Relaxed structures: amorphous SiO2/HfO2 with an oxide layer of 50% Eu and 50% Ga

Each slab has the added oxide between SiO2 below and HfO2 above. Learned potentials melted, quenched and relaxed it. DFT then relaxed only its middle, for up to 12 steps.

A slab (Eu4Ga4Hf24O108Si24), relaxed in r2SCAN:
164
Lattice="10.5 0 0 0 10.5 0 0 0 29" pbc="T T F"
O 8.869 8.301 5.287
O 10.175 5.834 5.408
O 0.759 0.532 5.544
O 6.502 7.397 5.534
O 6.655 10.052 5.537
O 0.396 3.266 5.59
O 6.299 2.237 5.673
O 8.28 4 5.688
O 0.887 8.255 5.849
Si 7.415 8.677 5.931
Si 10.03 7.358 5.975
Si 9.808 4.388 6.083
O 5.803 4.938 6.086
Si 6.811 3.659 6.28
Si 0.844 1.93 6.395
Si 6.358 0.833 6.518
Si 0.954 9.727 6.53
Si 6.037 6.415 6.729
O 2.39 1.992 6.958
O 4.859 0.7 7.234
O 2.43 9.941 7.198
O 7.738 0.859 7.417
O 4.779 7.23 7.371
O 9.678 7.114 7.538
O 10.222 1.77 7.595
O 7.6 8.695 7.574
O 10.159 9.803 7.552
Si 3.263 0.778 7.668
O 9.866 4.404 7.697
O 6.827 3.411 7.876
O 7.197 6.24 7.888
Si 9.21 0.554 8.064
Si 8.287 7.394 8.306
O 2.878 5.903 8.439
O 4.265 3.652 8.695
Si 3.914 7.117 8.714
Si 5.818 3.369 9.104
O 1.557 3.732 9.089
Si 0.024 4.309 9.155
Si 2.974 4.487 9.227
O 3.071 0.883 9.29
O 3.059 8.352 9.304
O 8.933 0.438 9.643
O 5.861 1.909 9.769
O 0.126 5.735 9.861
O 8.682 7.468 9.874
O 4.914 6.738 9.959
O 9.576 3.423 10.131
O 6.407 4.416 10.19
Si 10.022 6.969 10.725
O 0.781 8.007 10.663
O 3.326 4.861 10.773
Si 2.332 8.327 10.759
Si 2.851 0.786 10.894
Si 8.473 0.33 11.201
Si 5.747 1.485 11.331
Si 4.253 6.084 11.3
O 1.725 1.829 11.445
O 2.42 9.798 11.398
O 6.849 0.329 11.494
O 4.248 1.024 11.656
Si 9.276 3.261 11.705
Si 6.484 4.307 11.799
O 3.182 7.285 11.806
O 9.091 9.565 11.91
O 8.919 1.728 11.953
O 5.979 2.831 12.23
O 8.08 4.291 12.248
O 9.756 6.558 12.239
O 5.452 5.517 12.289
O 0.107 3.617 12.62
Si 1.549 2.78 12.767
O 2.794 3.755 13.016
Eu 9.095 9.057 14.005
O 4.592 9.203 13.951
Hf 10.007 5.649 14.14
O 1.609 1.889 14.159
Eu 2.662 8.352 14.202
O 0.735 9.451 14.385
O 1.336 6.271 14.482
Ga 3.418 2.971 14.563
O 4.826 1.919 14.741
O 8.976 7.068 14.843
Ga 4.757 0.128 15.006
O 9.449 0.509 15.222
O 9.842 4.253 15.547
Hf 0.965 0.566 15.582
O 6.562 10.318 15.612
O 2.8 10.198 15.799
O 2.895 4.082 15.868
Ga 7.943 0.886 16.137
Ga 2.185 5.802 16.053
O 3.103 7.425 16.238
O 8.084 2.384 17.141
O 1.095 2.286 17.284
Hf 9.765 3.771 17.511
O 1.18 5.047 17.517
O 0.803 10.195 17.511
O 4.326 2.234 17.589
O 8.268 7.638 17.648
Eu 6.424 8.947 17.61
Eu 6.2 3.612 17.711
O 4.369 4.937 17.706
O 8.095 4.906 17.656
O 0.856 7.694 17.691
Hf 2.604 8.933 17.665
O 4.423 9.886 17.747
O 8.29 10.283 17.683
Hf 2.792 3.524 17.939
Hf 9.767 8.767 18.227
O 6.111 7.224 18.933
O 2.947 7.385 19.031
Hf 4.479 0.898 19.115
Hf 0.964 1.071 19.132
O 9.736 2.204 19.109
Hf 8.006 6.223 19.127
Hf 8.033 1.092 19.245
Hf 1.021 6.269 19.197
O 6.284 2.047 19.253
Hf 4.502 6.131 19.25
O 2.671 2.112 19.434
O 9.911 4.883 19.443
O 2.593 10.086 19.503
O 6.353 10.098 19.596
O 2.678 4.835 19.651
O 6.291 4.847 19.659
O 9.774 7.391 19.662
O 9.808 10.176 19.699
O 1.011 0.762 21.265
O 4.515 0.757 21.265
O 8.019 0.761 21.269
O 1.015 6.013 21.277
O 4.517 6.008 21.274
O 8.022 6.01 21.273
O 1.018 3.486 21.473
O 4.514 3.481 21.463
O 8.02 3.484 21.468
O 1.019 8.733 21.465
O 4.52 8.731 21.459
O 8.023 8.733 21.463
Hf 2.769 9.848 21.745
Hf 6.271 9.848 21.748
Hf 2.768 4.599 21.761
Hf 6.267 4.599 21.754
Hf 9.769 4.602 21.762
Hf 9.77 9.852 21.751
Hf 1.016 2.01 22.855
Hf 4.515 2.01 22.85
Hf 8.017 2.013 22.855
Hf 1.02 7.266 22.86
Hf 4.521 7.264 22.855
Hf 8.022 7.264 22.856
O 2.765 0.717 23.216
O 6.266 0.717 23.221
O 9.767 0.72 23.226
O 2.769 5.971 23.231
O 6.272 5.968 23.226
O 9.768 5.972 23.235
O 2.769 3.159 23.288
O 6.264 3.159 23.278
O 9.766 3.161 23.287
O 2.772 8.414 23.279
O 6.27 8.411 23.277
O 9.77 8.415 23.283

A slab (Eu4Ga4Hf24O108Si24), relaxed in r2SCAN:
164
Lattice="10.5 0 0 0 10.5 0 0 0 29" pbc="T T F"
O 4.819 0.511 5.344
O 2.461 5.691 5.508
O 5.513 8.206 5.496
O 7.657 6.452 5.649
O 1.726 8.403 5.611
O 7.354 10.024 5.612
O 10.147 10.12 5.584
O 2.208 0.648 5.672
O 3.628 3.132 5.698
O 5.112 5.533 5.685
O 10.402 6.494 5.878
Si 5.764 9.775 5.939
Si 3.611 1.467 6.021
Si 3.704 4.766 6.111
Si 6.106 6.777 6.088
Si 1.471 6.856 6.145
Si 1.202 9.896 6.091
Si 8.765 9.824 6.429
Si 8.962 6.721 6.62
O 8.879 8.307 7.025
O 5.441 9.821 7.546
O 8.666 0.412 7.618
O 3.866 1.414 7.621
O 3.632 4.993 7.731
O 6.324 6.992 7.693
O 1.096 9.805 7.695
O 8.414 3.063 7.766
O 1.766 6.825 7.754
O 8.94 5.704 7.899
Si 5.03 0.634 8.438
Si 7.987 1.631 8.415
O 6.371 1.542 8.488
Si 3.048 6.274 8.576
Si 8.961 4.293 8.696
O 4.09 7.516 8.774
O 0.04 3.918 9.057
O 0.676 1.202 9.239
Si 5.623 7.136 9.155
Si 0.973 10.101 9.29
O 10.406 8.968 9.765
O 8.863 1.941 9.896
Si 0.059 2.498 9.918
O 4.623 0.609 9.968
O 2.51 5.484 9.985
O 5.569 5.803 10.013
O 6.165 8.425 9.981
O 8.183 4.568 10.077
O 3.691 3.172 10.339
O 2.143 10.049 10.422
Si 2.457 4.112 10.887
Si 4.496 1.888 10.973
O 1.137 3.124 11.031
O 9.831 6.549 10.973
Si 9.834 8.191 11.068
O 8.319 8.659 11.252
Si 8.71 5.425 11.351
Si 6.752 8.736 11.447
O 5.867 2.581 11.479
Eu 5.464 4.783 11.901
Si 2.702 10.349 11.937
O 7.423 6.098 11.995
O 9.753 0.729 12.063
O 3.621 1.213 12.133
O 6.434 10.249 12.051
Eu 7.822 1.649 12.332
O 9.178 4.23 12.394
O 3.055 4.462 12.433
O 0.097 8.683 12.397
O 3.599 9.106 12.378
O 5.978 7.887 12.657
O 1.589 0.19 13.045
Si 0.049 10.227 13.027
Ga 5.107 9.496 13.258
O 0.828 5.086 13.458
O 6.595 4.574 13.911
Si 9.831 4.687 13.874
Si 2.281 4.571 13.96
Hf 7.166 6.685 14.024
O 8.024 8.446 14.311
O 7.497 1.67 14.445
O 9.098 6.039 14.4
O 9.982 10.112 14.518
O 2.048 3.167 14.73
O 9.733 3.43 14.873
O 2.947 5.695 14.878
O 1.039 7.781 14.911
Ga 9.793 8.141 14.896
O 5.121 9.897 15.008
O 5.782 6.856 15.362
Hf 6.792 3.281 15.491
O 4.943 2.829 15.56
Eu 8.082 10.451 15.876
Hf 0.649 2.576 16.055
Ga 5.249 8.345 16.144
Hf 2.167 6.985 16.235
Eu 4.574 1.034 16.574
O 9.072 8.421 16.628
O 10.001 1.058 16.751
O 7.576 4.488 16.896
O 3.618 8.198 16.988
O 6.869 1.605 17.062
O 6.416 9.302 17.22
O 2.182 1.558 17.432
O 0.5 6.675 17.369
O 0.396 3.766 17.501
O 1.438 9.055 17.696
O 2.731 5.525 17.752
Hf 0.504 0.13 18.203
Hf 9.46 7.778 18.372
O 4.795 2.289 18.668
Hf 7.507 5.127 18.693
Hf 0.854 5.213 18.69
O 5.55 5.228 18.688
O 4.36 10.198 18.786
Ga 6.642 1.895 18.901
O 9.469 5.776 19.023
O 9.62 9.616 19.045
O 7.469 7.409 19.142
Hf 2.953 8.821 19.053
Hf 6.115 9.016 19.133
Hf 3.035 1.948 19.276
Hf 3.87 5.726 19.341
O 4.607 7.615 19.413
O 1.925 0.19 19.73
O 6.926 0.236 19.726
O 7.329 3.417 19.681
O 2.197 3.74 19.701
O 2.004 7.026 19.745
O 3.305 1.88 21.369
O 8.557 1.881 21.387
O 3.3 5.379 21.368
O 8.552 5.384 21.386
O 3.306 8.893 21.37
O 8.561 8.89 21.387
O 0.775 1.881 21.573
O 6.031 1.883 21.579
O 0.772 5.38 21.569
O 6.027 5.385 21.573
O 0.778 8.882 21.574
O 6.032 8.886 21.578
Hf 1.892 0.133 21.855
Hf 7.147 0.134 21.872
Hf 1.888 3.631 21.852
Hf 7.142 3.633 21.869
Hf 1.887 7.131 21.851
Hf 7.142 7.134 21.869
Hf 4.552 1.882 22.959
Hf 9.809 1.878 22.969
Hf 4.551 5.382 22.957
Hf 9.806 5.379 22.968
Hf 4.554 8.886 22.957
Hf 9.811 8.881 22.97
O 3.261 0.137 23.33
O 8.515 0.133 23.348
O 3.257 3.634 23.326
O 8.511 3.632 23.343
O 3.258 7.135 23.32
O 8.512 7.133 23.343
O 0.458 0.13 23.39
O 5.701 0.133 23.392
O 0.454 3.63 23.387
O 5.697 3.635 23.387
O 0.454 7.127 23.385
O 5.697 7.133 23.388

A slab (Eu4Ga4Hf24O108Si24), relaxed in r2SCAN:
164
Lattice="10.5 0 0 0 10.5 0 0 0 29" pbc="T T F"
O 3.032 5.545 5.282
O 1.016 7.548 5.316
O 3.666 2.724 5.358
O 10.329 9.98 5.507
O 8.821 7.913 5.583
O 4.324 0.111 5.743
O 6.169 8.656 5.707
O 1.853 0.997 5.889
O 6.963 6.157 5.946
O 3.54 8.05 5.944
O 9.912 2.078 6.003
Si 3.625 4.202 6.048
Si 2.386 6.914 5.963
Si 10.304 8.427 5.985
Si 3.38 1.358 6.21
Si 7.364 7.682 6.25
Si 0.332 0.782 6.325
Si 4.714 9.126 6.288
O 7.902 3.769 6.435
O 5.187 4.408 6.415
O 10.488 4.592 6.727
Si 6.7 4.818 6.792
Si 9.413 3.357 6.87
O 2.556 3.998 7.271
O 1.871 6.428 7.447
O 10.494 8.426 7.615
Si 1.29 4.928 7.683
O 3.558 1.579 7.817
O 7.48 7.823 7.849
O 0.295 0.471 7.929
O 4.841 9.188 7.889
O 9.469 2.91 8.431
O 6.757 5.049 8.404
Si 10.331 9.633 8.704
O 4.723 3.605 9.031
Si 4.088 2.095 9.248
O 0.822 4.689 9.178
Si 7.74 8.413 9.315
O 8.855 9.592 9.301
Si 5.07 9.702 9.416
Si 5.572 4.906 9.535
O 4.556 6.231 9.621
O 5.036 0.807 9.654
Si 10.146 3.685 9.704
O 0.873 9.142 9.864
O 6.496 9.184 9.926
O 8.037 7.137 10.246
O 2.948 2.103 10.386
O 4.079 8.814 10.355
O 9.123 4.668 10.476
O 0.389 2.64 10.667
Si 3.962 7.252 10.762
O 6.283 4.716 10.959
Si 8.985 6.148 11.084
Si 0.972 8.141 11.128
O 10.395 6.916 11.201
O 2.361 7.237 11.178
Si 1.876 2.843 11.345
O 2.277 4.353 11.609
O 4.59 6.713 12.19
O 0.757 9.05 12.436
Ga 5.863 5.358 12.572
O 8.322 5.98 12.566
O 1.704 2.149 12.834
Eu 2.671 5.688 13.234
O 9.639 2.671 13.447
O 4.81 4.054 13.442
O 8.21 0.277 13.514
O 7.102 2.79 13.541
Ga 0.028 8.415 13.938
Si 8.343 1.834 13.955
Si 0.684 2.721 13.951
Si 8.179 6.348 14.152
Si 5.65 2.894 14.287
O 6.551 6.055 14.288
O 1.049 6.946 14.3
O 8.66 7.926 14.335
O 1.1 4.241 14.438
O 5.094 1.395 14.457
O 9.056 5.427 15.13
O 0.693 1.803 15.267
O 3.599 5.978 15.281
O 10.332 9.651 15.286
Hf 8.216 9.906 15.316
Ga 0.355 5.661 15.438
O 3.039 9.459 15.499
O 8.385 1.526 15.608
O 6.376 9.305 15.582
O 5.865 3.616 15.748
Ga 5.279 5.36 15.673
Hf 4.758 0.035 15.871
Hf 1.496 0.142 16.098
O 3.17 1.35 16.427
Eu 3.029 7.513 16.885
Eu 9.864 2.785 17.145
O 0.695 6.461 17.075
O 5.292 6.377 17.235
O 5.566 0.987 17.454
O 1.186 9.04 17.496
O 8.299 9.321 17.519
O 1.373 3.944 17.619
O 0.972 1.302 17.748
O 8.012 4.052 17.718
O 4.745 9.034 17.662
O 8.266 6.804 17.752
Hf 2.906 2.651 17.942
O 4.693 3.66 18.014
Hf 6.507 7.854 17.95
Hf 9.964 7.901 18.035
Hf 6.6 2.605 18.222
O 8.498 1.572 18.346
O 3 6.285 18.848
Hf 1.229 5.181 19.232
O 3.303 1.242 19.254
Hf 4.707 5.254 19.268
Hf 8.259 5.293 19.259
Eu 1.461 10.352 19.305
Hf 4.795 10.409 19.274
Hf 8.102 10.456 19.329
O 6.404 6.464 19.452
O 10.139 6.551 19.471
O 6.553 9.098 19.633
O 6.442 1.175 19.73
O 9.992 4.003 19.661
O 9.865 9.284 19.664
O 2.882 3.926 19.793
O 6.549 3.941 19.79
O 3.211 9.157 19.833
O 1.254 5.083 21.416
O 4.764 5.083 21.413
O 8.26 5.082 21.416
O 1.258 10.336 21.416
O 4.765 10.338 21.411
O 8.268 10.332 21.42
O 1.259 2.559 21.605
O 4.761 2.562 21.605
O 8.259 2.555 21.605
O 1.263 7.811 21.608
O 4.767 7.813 21.596
O 8.269 7.808 21.608
Hf 3.009 3.679 21.898
Hf 6.513 3.679 21.899
Hf 10.008 3.678 21.898
Hf 3.016 8.93 21.894
Hf 6.519 8.931 21.894
Hf 10.015 8.931 21.905
Hf 1.261 1.095 22.997
Hf 4.763 1.096 22.995
Hf 8.261 1.094 23.001
Hf 1.26 6.345 22.997
Hf 4.763 6.348 22.989
Hf 8.262 6.343 22.998
O 3.01 2.247 23.425
O 6.511 2.248 23.429
O 10.009 2.246 23.426
O 3.01 5.059 23.362
O 6.513 5.057 23.368
O 10.01 5.054 23.368
O 3.016 7.498 23.419
O 6.511 7.498 23.42
O 10.013 7.496 23.433
O 3.017 10.306 23.362
O 6.513 10.307 23.364
O 10.016 10.306 23.377

A slab (Eu4Ga4Hf24O108Si24), relaxed in r2SCAN:
164
Lattice="10.5 0 0 0 10.5 0 0 0 29" pbc="T T F"
O 9.397 2.346 5.276
O 0.727 4.237 5.31
O 8.346 4.826 5.283
O 1.41 1.772 5.746
Si 9.644 3.925 5.678
O 10.32 10.194 5.767
O 6.551 6.678 5.89
O 3.377 3.662 5.954
Si 10.37 1.303 6.062
Si 1.814 3.294 6.156
O 2.364 9.515 6.271
Si 7.235 5.285 6.4
O 6.019 4.172 6.545
O 4.699 8.564 6.495
Si 0.819 9.331 6.722
O 4.219 6.012 6.815
Si 4.443 4.417 6.937
Si 5.361 7.169 6.882
O 0.429 7.787 7.05
O 9.6 4.135 7.265
Si 3.451 9.07 7.399
O 9.992 1.498 7.644
O 1.483 3.366 7.754
O 7.773 5.666 7.909
O 2.749 7.837 8.237
O 0.869 9.965 8.222
Si 0.24 4.218 8.384
Si 1.226 7.245 8.399
O 5.928 7.349 8.41
O 4.053 10.207 8.402
O 4.112 3.984 8.462
O 0.948 5.666 8.495
Si 10.428 0.563 8.897
Si 7.169 6.62 9.084
O 6.573 9.866 9.258
O 9.069 10.374 9.365
O 5.314 1.589 9.489
Si 4.23 2.789 9.591
Si 5.119 10.457 9.629
O 8.131 7.801 9.682
O 0.596 7.796 9.813
O 2.87 1.874 9.866
O 10.238 3.981 9.899
Si 7.926 9.387 10
O 0.375 1.472 10.155
O 6.506 5.675 10.189
O 7.355 3.162 10.78
O 4.518 3.647 10.915
Si 1.726 1.97 11.005
O 4.775 9.832 11.122
Si 7.2 4.676 11.239
Eu 8.679 1.674 11.414
Si 10.122 4.7 11.41
Si 0.765 7.584 11.431
O 8.655 5.377 11.473
O 8.026 9.917 11.505
O 2 3.482 11.588
O 0.608 5.96 11.69
O 2.175 8.25 11.872
Si 3.505 3.918 12.131
O 1.515 1.03 12.293
O 10.059 3.391 12.392
O 10.35 8.537 12.439
O 3.54 5.462 12.504
O 6.362 4.793 12.606
Si 4.905 9.42 12.758
O 4.373 7.909 13.194
Hf 1.611 9.649 13.196
O 3.869 2.858 13.293
O 3.803 0.053 13.38
O 6.29 9.635 13.47
O 8.437 1.397 13.59
Eu 8.48 9.478 13.736
Si 3.809 6.481 13.75
Si 6.49 5.219 14.127
Si 3.906 1.506 14.232
Eu 0.217 2.29 14.291
O 7.53 6.437 14.373
O 0.115 10.453 14.442
O 5.013 5.718 14.641
O 2.51 6.325 14.683
O 2.118 8.9 14.893
O 2.474 1.561 15.009
O 5.272 1.7 15.078
O 6.842 3.94 15.052
Hf 7.431 1.821 15.372
O 9.411 8.323 15.652
O 10.144 5.507 15.78
O 9.21 2.685 15.908
O 7.939 10.482 15.896
Hf 8.541 6.586 16.033
O 1.272 3.658 16.115
Hf 0.708 9.259 16.16
Hf 1.649 5.73 16.354
Eu 5.145 3.745 16.603
Ga 1.974 2.049 16.849
O 1.388 0.294 17.212
O 3.558 5.453 17.187
O 1.262 7.569 17.197
O 6.853 2.177 17.322
O 8.101 5.208 17.436
Ga 8.259 9.424 17.355
O 3.667 2.337 17.496
Hf 9.889 3.873 17.46
O 7.389 7.744 17.452
O 0.47 2.34 18.188
O 0.504 5.438 18.233
O 9.954 9.259 18.168
O 4.451 8.238 18.628
O 7.088 10.026 18.733
O 5.593 4.333 18.783
Ga 6.274 8.321 18.883
Hf 0.524 0.496 19.135
O 8.493 3.467 19.123
Hf 4.032 5.734 19.059
Hf 0.439 7.325 19.103
Hf 7.4 1.632 19.157
Hf 7.569 5.215 19.335
Hf 3.8 2.486 19.482
O 1.557 9.218 19.515
O 2.982 4.221 19.562
O 9.121 6.515 19.839
O 5.959 6.599 19.843
O 9.202 0.972 19.861
O 2.299 1.262 19.909
O 5.583 1.544 19.928
O 2.341 6.81 19.869
Ga 3.199 8.611 19.854
O 0.436 2.703 21.54
O 3.942 2.699 21.537
O 7.442 2.701 21.538
O 3.941 7.951 21.549
O 0.435 7.954 21.552
O 7.443 7.953 21.551
O 0.443 0.174 21.738
O 3.943 0.172 21.735
O 7.445 0.173 21.738
O 0.444 5.427 21.745
O 3.944 5.425 21.741
O 7.446 5.426 21.743
Hf 2.193 1.288 22.021
Hf 5.695 1.287 22.021
Hf 9.193 1.291 22.023
Hf 2.194 6.54 22.035
Hf 5.696 6.539 22.034
Hf 9.194 6.543 22.038
Hf 7.445 3.95 23.126
Hf 0.444 3.951 23.127
Hf 3.944 3.95 23.123
Hf 0.443 9.207 23.133
Hf 3.944 9.206 23.13
Hf 7.444 9.205 23.132
O 2.193 2.658 23.491
O 5.694 2.656 23.493
O 9.192 2.658 23.498
O 2.191 7.911 23.505
O 5.693 7.91 23.506
O 9.191 7.911 23.513
O 2.197 5.098 23.558
O 5.694 5.097 23.556
O 9.195 5.099 23.559
O 2.195 10.353 23.552
O 5.693 10.353 23.552
O 9.194 10.354 23.555

A slab (Eu4Ga4Hf24O108Si24), relaxed in r2SCAN:
164
Lattice="10.5 0 0 0 10.5 0 0 0 29" pbc="T T F"
O 9.19 0.723 5.247
O 6.332 1.3 5.226
O 3.861 0.31 5.389
O 1.359 10.039 5.473
O 3.289 8.157 5.653
O 3.444 5.372 5.806
Si 7.74 1.018 6
Si 2.856 9.693 6.035
Si 10.483 0.13 6.118
Si 4.929 1.329 6.08
O 4.402 2.863 6.16
Si 3.821 6.833 6.432
O 5.456 6.79 6.449
O 7.414 4.981 6.719
O 1.947 3.514 6.805
Si 3.469 4.04 6.755
O 8.003 7.577 6.815
O 7.447 10.14 6.782
O 0.426 1.409 6.988
O 7.867 2.301 6.987
O 9.841 3.925 6.953
O 9.927 9.384 6.991
Si 6.879 6.454 7.144
Si 0.567 2.962 7.379
Si 8.284 3.799 7.415
Si 8.409 9.022 7.42
O 5.157 0.792 7.613
O 3.045 9.826 7.666
O 3.082 6.84 7.91
O 3.98 4.497 8.26
O 5.314 8.679 8.434
Si 4.472 10.071 8.439
O 6.716 6.516 8.763
O 0.556 2.949 8.997
O 8.104 3.951 9.007
O 8.279 9.181 9.012
Si 3.333 5.774 9.094
Si 5.646 7.479 9.489
O 9.104 6.621 9.682
O 3.798 2.361 9.771
O 4.482 6.486 9.998
O 0.18 8.776 10.017
O 4.193 10.338 9.995
O 2.116 5.591 10.109
Si 9.156 8.205 10.051
Si 8.562 5.106 10.162
O 1.715 0.504 10.446
Si 3.236 1.016 10.531
Si 0.323 3.164 10.594
O 9.91 4.468 10.806
O 6.167 7.855 10.948
Si 4.611 2.864 11.121
Si 1.072 9.612 11.064
O 6.18 2.594 11.207
O 7.461 5.268 11.306
O 1.709 3.303 11.424
O 10.041 1.986 11.491
O 8.576 8.508 11.528
O 2.313 8.766 11.606
O 4.254 4.315 11.697
Ga 2.509 5.143 11.839
O 6.488 10.224 11.755
O 3.741 1.629 12.012
Si 7.041 8.756 12.021
Ga 6.888 1.354 12.309
O 0.133 10.087 12.305
Eu 5.922 6.011 12.551
Si 9.939 0.968 12.754
O 3.512 6.4 13.046
Ga 2.61 8.029 13.195
O 8.43 0.973 13.31
O 1.248 4.882 13.338
O 6.713 7.984 13.377
Eu 2.104 2.73 13.592
O 6.091 1.727 13.923
O 0.326 1.352 14.115
O 1.115 7.721 14.236
O 4.033 3.649 14.394
O 3.781 8.828 14.368
O 3.679 1.099 14.656
Si 4.836 2.312 14.744
Hf 0.491 6.01 14.744
O 6.314 5.825 15.033
O 9.071 5.841 15.264
Si 3.68 10.1 15.341
Eu 4.109 6.274 15.45
Eu 7.138 0.634 15.789
O 1.648 2.617 15.951
O 1.954 5.51 15.967
Si 7.626 5.762 16.012
Hf 0.553 0.914 16.127
O 2.189 10.085 16.072
O 5.566 2.306 16.162
O 9.275 10.308 16.212
O 5.038 10.046 16.267
O 7.552 4.293 16.794
O 4.272 4.797 17.098
Hf 2.413 3.978 17.247
O 7.555 6.951 17.215
O 3.718 7.769 17.158
O 0.157 7.574 17.52
O 10.171 2.222 17.555
O 7.372 1.983 17.77
Hf 1.995 8.581 17.838
O 7.162 9.677 17.759
O 3.698 2.527 17.941
Hf 5.602 3.452 17.861
Hf 9.143 9.022 17.857
O 0.595 10.201 18.022
Ga 8.733 3.448 18.097
Hf 5.181 8.943 18.122
O 1.353 4.83 18.646
O 3.31 9.88 18.586
O 9.079 5.099 18.939
O 6.296 4.75 19.137
Hf 0.217 6.305 19.241
Hf 7.304 6.352 19.227
Hf 0.062 1.217 19.314
Hf 7.218 0.792 19.36
Hf 3.781 1.164 19.358
O 9.014 10.328 19.397
O 5.766 7.658 19.523
O 5.456 10.374 19.509
O 8.994 7.647 19.628
O 1.736 7.723 19.621
O 1.899 1.94 19.732
O 5.532 2.309 19.692
O 8.913 2.391 19.78
O 0.22 1.17 21.376
O 3.717 1.171 21.378
O 7.219 1.17 21.377
O 0.221 6.421 21.381
O 3.718 6.42 21.381
O 7.216 6.422 21.381
O 0.217 3.692 21.569
O 3.718 3.693 21.574
O 7.219 3.693 21.572
O 0.218 8.942 21.572
O 3.721 8.945 21.57
O 7.217 8.942 21.575
Hf 1.967 2.575 21.862
Hf 5.468 2.575 21.862
Hf 8.968 2.574 21.861
Hf 1.969 7.825 21.865
Hf 5.467 7.823 21.867
Hf 8.968 7.824 21.866
Hf 0.219 5.158 22.96
Hf 3.717 5.159 22.963
Hf 7.218 5.159 22.961
Hf 0.219 10.409 22.958
Hf 3.72 10.409 22.959
Hf 7.219 10.408 22.96
O 1.967 1.198 23.334
O 5.469 1.193 23.329
O 8.968 1.194 23.33
O 1.968 6.449 23.337
O 5.465 6.444 23.337
O 8.968 6.445 23.335
O 1.965 4.007 23.388
O 5.469 4.003 23.391
O 8.969 4.005 23.389
O 1.969 9.259 23.387
O 5.467 9.253 23.396
O 8.969 9.255 23.392

A slab (Eu4Ga4Hf24O108Si24), relaxed in r2SCAN:
164
Lattice="10.5 0 0 0 10.5 0 0 0 29" pbc="T T F"
O 3.067 4.83 5.292
O 5.625 4.54 5.412
O 4.667 7.1 5.36
O 2.52 8.545 5.487
O 5.421 1.825 5.673
O 1.335 2.779 5.702
O 0.708 10.421 5.745
Si 4.436 5.567 5.806
O 0.04 7.7 5.822
O 4.965 9.688 5.805
O 9.241 5.176 5.933
Si 4.02 8.399 6.096
O 3.071 0.876 6.193
O 7.597 3.036 6.171
Si 1.106 8.886 6.205
Si 1.522 1.25 6.307
Si 5.995 3.208 6.277
Si 2.011 4.146 6.334
Si 4.64 0.647 6.439
Si 10.241 6.297 6.6
O 1.077 5.396 6.788
Si 8.636 4.002 6.902
O 4.352 5.691 7.427
O 9.753 3.099 7.643
O 2.792 3.655 7.687
O 3.855 8.33 7.726
O 5.402 3.393 7.801
O 1.316 8.785 7.831
O 1.115 1.322 7.852
O 5.012 0.699 8.023
O 9.558 6.74 8.019
O 7.817 4.798 8.058
Si 4.153 4.334 8.286
Si 10.461 2.067 8.661
Si 2.661 8.774 8.749
Si 8.626 5.834 8.988
O 9.473 0.863 9.305
O 3.099 10.178 9.442
Si 4.519 0.505 9.541
O 7.811 7.04 9.692
O 4.326 4.46 9.868
O 2.239 7.767 10.043
O 9.358 4.953 10.076
O 0.367 2.503 10.219
O 4.472 1.937 10.28
O 5.587 10.106 10.345
Si 9.943 1.25 10.838
Si 5.003 3.362 10.893
O 6.694 3.377 10.981
O 5.853 6.403 11.145
Si 7.237 7.187 11.181
O 0.549 6.071 11.52
Si 1.719 7.214 11.491
Si 9.594 5.41 11.602
O 0.238 0.192 11.766
O 8.65 1.65 11.754
O 7.098 8.661 11.872
Si 5.737 9.653 11.895
Si 7.851 3.055 12.078
O 8.479 6.542 12.145
O 4.485 3.617 12.365
O 9.105 4.076 12.361
O 2.849 6.555 12.447
Ga 4.625 6.927 12.371
O 4.514 8.749 12.372
O 1.049 8.318 12.528
O 6.065 0.425 12.848
Si 0.3 9.676 13.045
O 3.399 0.736 13.251
O 7.21 2.753 13.531
O 9.34 9.361 13.648
O 5.635 6.419 13.807
Eu 4.793 2.255 13.965
Eu 7.797 0.443 14.153
O 1.21 10.182 14.31
O 1.101 4.971 14.427
Si 2.77 0.122 14.559
Eu 8.079 7.334 14.558
Eu 1.715 6.931 14.729
O 8.683 4.701 15.135
O 6.766 9.211 15.115
O 3.477 9.269 15.213
Ga 7.355 3.516 15.348
O 5.557 4.19 15.298
Si 5.275 5.796 15.254
Ga 10.447 4.16 15.521
O 10.036 7.16 15.566
O 3.07 1.324 15.678
O 6.728 1.745 15.746
O 3.771 6.292 15.728
Ga 5.161 9.246 15.943
O 10.419 2.361 15.967
O 6.535 6.508 16.022
O 1.625 7.396 17.145
O 0.609 4.932 17.257
O 5.001 0.097 17.391
O 8.269 2.867 17.516
Hf 10.089 6.835 17.528
O 8.327 8.044 17.541
O 5.032 8.082 17.468
O 8.424 0.29 17.567
O 1.358 0.486 17.7
Hf 3.268 1.423 17.672
Hf 10.004 1.573 17.688
O 4.912 2.624 17.657
O 8.402 5.568 17.735
Hf 6.68 1.614 17.839
O 5.007 5.499 17.843
Hf 3.388 6.84 17.8
Hf 6.767 6.779 18.027
O 2.786 3.081 18.753
O 10.332 8.354 18.952
O 10.23 2.994 19.122
Hf 4.832 4.048 19.108
Hf 8.392 4.174 19.118
Hf 1.227 4.351 19.079
O 3.146 8.39 19.138
Hf 4.977 9.437 19.137
Hf 8.464 9.41 19.053
Hf 1.403 9.559 19.127
O 6.629 3.051 19.357
O 2.992 5.591 19.436
O 6.657 8.309 19.424
O 6.614 0.328 19.505
O 3.293 0.377 19.496
O 10.117 0.273 19.582
O 6.71 5.525 19.644
O 10.168 5.63 19.597
O 1.396 4.42 21.203
O 4.894 4.418 21.204
O 8.393 4.419 21.202
O 1.395 9.67 21.201
O 4.894 9.668 21.202
O 8.395 9.669 21.199
O 1.397 1.697 21.395
O 4.896 1.696 21.396
O 8.395 1.695 21.395
O 1.396 6.946 21.396
O 4.895 6.944 21.399
O 8.396 6.945 21.395
Hf 3.145 0.583 21.686
Hf 6.645 0.583 21.685
Hf 10.146 0.583 21.684
Hf 3.144 5.832 21.688
Hf 6.645 5.832 21.687
Hf 10.146 5.832 21.686
Hf 1.396 3.168 22.785
Hf 4.896 3.167 22.787
Hf 8.396 3.167 22.786
Hf 1.396 8.419 22.786
Hf 4.896 8.418 22.786
Hf 8.396 8.418 22.783
O 3.146 2.021 23.21
O 6.645 2.022 23.21
O 10.145 2.021 23.209
O 3.143 4.463 23.162
O 6.645 4.464 23.161
O 10.145 4.461 23.159
O 3.145 7.271 23.211
O 6.647 7.273 23.209
O 10.146 7.271 23.21
O 3.143 9.713 23.159
O 6.646 9.713 23.158
O 10.144 9.712 23.156
